Relaxed structures: P6/mmm YGa2(10-11) on P63/mmc Ti2AlN(0001)

4 cells of YGa2(10-11) on 12 of Ti2AlN(0001), with [11-2-3] along [11-20]; the film is strained by +1.7% and −0.7% in the plane and −0.1% along its normal. The learned potential PET-MAD placed the film on the substrate, for up to three pairs of terminations. DFT then relaxed up to 6 Å on each side of the interface, with the rest of the substrate held and the rest of the film rigid, and the same atoms of each slab alone.

The interface (24 Al, 40 Ga, 24 N, 48 Ti and 20 Y atoms), relaxed in r2SCAN+rVV10:
156
Lattice="-5.9503 0 0 0 -15.4592 0 0 0 38.4" pbc="T T F"
Al -5.949 -13.744 6.699
Al -2.974 -13.744 6.699
Al -4.462 -11.168 6.699
Al -1.486 -11.168 6.699
Al -5.949 -8.591 6.699
Al -2.974 -8.591 6.699
Al -4.462 -6.015 6.699
Al -1.486 -6.015 6.699
Al -5.949 -3.438 6.699
Al -2.974 -3.438 6.699
Al -4.462 -0.862 6.699
Al -1.486 -0.862 6.699
Ti -4.463 -14.601 8.926
Ti -1.488 -14.601 8.926
Ti -2.975 -12.025 8.926
Ti 0 -12.025 8.926
Ti -4.463 -9.448 8.926
Ti -1.488 -9.448 8.926
Ti -2.975 -6.872 8.926
Ti 0 -6.872 8.926
Ti -4.463 -4.295 8.926
Ti -1.488 -4.295 8.926
Ti -2.975 -1.719 8.926
Ti 0 -1.719 8.926
N -4.464 -12.882 10.098
N -1.489 -12.882 10.098
N -2.976 -10.305 10.098
N -0.001 -10.305 10.098
N -4.464 -7.729 10.098
N -1.489 -7.729 10.098
N -2.976 -5.152 10.098
N -0.001 -5.152 10.098
N -4.464 -2.576 10.098
N -1.489 -2.576 10.098
N -2.976 0.001 10.098
N -0.001 0.001 10.098
Ti -2.976 -13.741 11.259
Ti -0.001 -13.741 11.259
Ti -4.464 -11.165 11.259
Ti -1.489 -11.165 11.259
Ti -2.976 -8.588 11.259
Ti -0.001 -8.588 11.259
Ti -4.464 -6.012 11.259
Ti -1.489 -6.012 11.259
Ti -2.976 -3.435 11.259
Ti -0.001 -3.435 11.259
Ti -4.464 -0.859 11.259
Ti -1.489 -0.859 11.259
Al -4.463 -14.6 13.465
Al -1.488 -14.6 13.465
Al -2.975 -12.024 13.465
Al 0 -12.024 13.465
Al -4.463 -9.447 13.465
Al -1.488 -9.447 13.465
Al -2.975 -6.871 13.465
Al 0 -6.871 13.465
Al -4.463 -4.294 13.465
Al -1.488 -4.294 13.465
Al -2.975 -1.718 13.465
Al 0 -1.718 13.465
Ti -3.023 -13.732 15.7
Ti -0.032 -13.74 15.701
Ti -4.482 -11.161 15.723
Ti -1.523 -11.155 15.716
Ti -5.938 -8.582 15.729
Ti -2.966 -8.594 15.719
Ti -4.432 -6.029 15.684
Ti -1.447 -6.033 15.693
Ti -5.938 -3.413 15.688
Ti -2.949 -3.443 15.665
Ti -4.506 -0.862 15.714
Ti -1.493 -0.868 15.706
N -1.55 -12.875 16.842
N -5.897 -5.156 16.815
N -2.919 -5.155 16.828
N -3.026 -0.003 16.83
N -4.513 -12.887 16.891
N -3.005 -10.293 16.909
N -0.012 -10.301 16.877
N -4.433 -7.707 16.887
N -1.448 -7.743 16.897
N -4.476 -2.562 16.855
N -1.464 -2.578 16.857
N -0.047 -0.001 16.876
Ti -4.406 -4.271 17.885
Ti -2.988 -1.743 17.936
Ti -4.516 -14.626 18.026
Ti -1.578 -14.591 17.955
Ti -0.075 -12.018 17.986
Ti -2.901 -6.843 17.997
Ti -1.402 -4.311 17.956
Ti -3.06 -11.997 18.06
Ti -1.48 -9.475 18.055
Ti -4.488 -9.402 18.066
Ti -5.902 -6.825 18.08
Ti -0.036 -1.698 18.208
Ga -0.345 -14.978 20.163
Ga -5.02 -10.967 20.164
Ga -2.212 -3.21 20.159
Ga -3.953 -7.105 20.318
Ga -1.733 -5.735 20.31
Ga -4.488 -13.315 20.539
Ga -3.073 -9.523 20.493
Y -4.958 -4.389 20.748
Y -1.651 -12.321 20.816
Y -3.29 -0.576 20.777
Y -0.395 -8.437 20.857
Ga -0.416 -1.75 21.109
Ga -3.493 -13.788 22.847
Ga -2.045 -9.959 22.843
Ga -0.643 -6.066 22.794
Ga -4.921 -2.256 22.959
Y -0.438 -14.964 23.302
Y -4.886 -11.109 23.278
Y -3.452 -7.231 23.297
Y -1.951 -3.333 23.273
Ga -1.91 -12.199 23.772
Ga -0.482 -8.307 23.797
Ga -4.959 -4.519 23.781
Ga -3.42 -0.565 23.795
Ga -0.453 -12.746 25.58
Ga -4.915 -8.881 25.58
Ga -3.428 -5.016 25.58
Ga -1.94 -1.151 25.58
Y -3.424 -13.854 26.033
Y -1.936 -9.989 26.033
Y -0.449 -6.125 26.033
Y -4.911 -2.26 26.033
Ga -0.439 -14.965 26.49
Ga -4.902 -11.1 26.49
Ga -3.414 -7.236 26.49
Ga -1.927 -3.371 26.49
Ga -3.405 -11.65 28.288
Ga -1.917 -7.785 28.288
Ga -0.429 -3.92 28.288
Ga -4.892 -0.056 28.288
Y -0.445 -12.751 28.7
Y -4.908 -8.886 28.7
Y -3.42 -5.021 28.7
Y -1.933 -1.156 28.7
Ga -3.319 -13.897 29.188
Ga -1.831 -10.033 29.188
Ga -0.343 -6.168 29.188
Ga -4.806 -2.303 29.188
Ga -1.855 -14.43 31.147
Ga -0.367 -10.565 31.147
Ga -4.83 -6.7 31.147
Ga -3.342 -2.835 31.147
Y -3.308 -11.692 31.377
Y -1.82 -7.827 31.377
Y -0.333 -3.963 31.377
Y -4.795 -0.098 31.377
Ga -0.02 -12.909 31.775
Ga -4.483 -9.044 31.775
Ga -2.996 -5.179 31.775
Ga -1.508 -1.315 31.775

The strained slab of P6/mmm YGa2(10-11) alone (40 Ga and 20 Y atoms), relaxed in r2SCAN+rVV10:
60
Lattice="-5.9503 0 0 0 -15.4592 0 0 0 25.6" pbc="T T F"
Ga -0.852 -14.796 7.022
Ga -5.314 -10.931 7.022
Ga -3.827 -7.067 7.022
Ga -2.339 -3.202 7.022
Y -2.038 -12.135 7.431
Y -0.551 -8.27 7.431
Y -5.014 -4.405 7.431
Y -3.526 -0.54 7.431
Ga -5.015 -13.258 7.709
Ga -3.528 -9.393 7.71
Ga -2.04 -5.528 7.71
Ga -0.553 -1.664 7.71
Ga -3.48 -13.81 9.586
Ga -1.993 -9.946 9.586
Ga -0.504 -6.081 9.585
Ga -4.967 -2.216 9.585
Y -0.478 -14.927 10.116
Y -4.941 -11.062 10.116
Y -3.454 -7.197 10.116
Y -1.966 -3.332 10.116
Ga -2.042 -12.141 10.587
Ga -0.555 -8.276 10.588
Ga -5.019 -4.411 10.589
Ga -3.531 -0.546 10.588
Ga -0.496 -12.709 12.347
Ga -4.959 -8.844 12.347
Ga -3.471 -4.979 12.347
Ga -1.984 -1.114 12.347
Y -3.467 -13.817 12.8
Y -1.98 -9.953 12.8
Y -0.492 -6.088 12.8
Y -4.955 -2.223 12.8
Ga -0.483 -14.928 13.257
Ga -4.946 -11.064 13.257
Ga -3.458 -7.199 13.257
Ga -1.97 -3.334 13.257
Ga -3.448 -11.613 15.054
Ga -1.961 -7.748 15.054
Ga -0.473 -3.883 15.054
Ga -4.936 -0.019 15.054
Y -0.489 -12.714 15.467
Y -4.951 -8.849 15.467
Y -3.464 -4.984 15.467
Y -1.976 -1.119 15.467
Ga -3.362 -13.86 15.955
Ga -1.875 -9.996 15.955
Ga -0.387 -6.131 15.955
Ga -4.85 -2.266 15.955
Ga -1.899 -14.393 17.914
Ga -0.411 -10.528 17.914
Ga -4.874 -6.663 17.914
Ga -3.386 -2.798 17.914
Y -3.351 -11.655 18.144
Y -1.864 -7.791 18.144
Y -0.376 -3.926 18.144
Y -4.839 -0.061 18.144
Ga -0.064 -12.872 18.541
Ga -4.527 -9.007 18.541
Ga -3.039 -5.143 18.541
Ga -1.552 -1.278 18.541
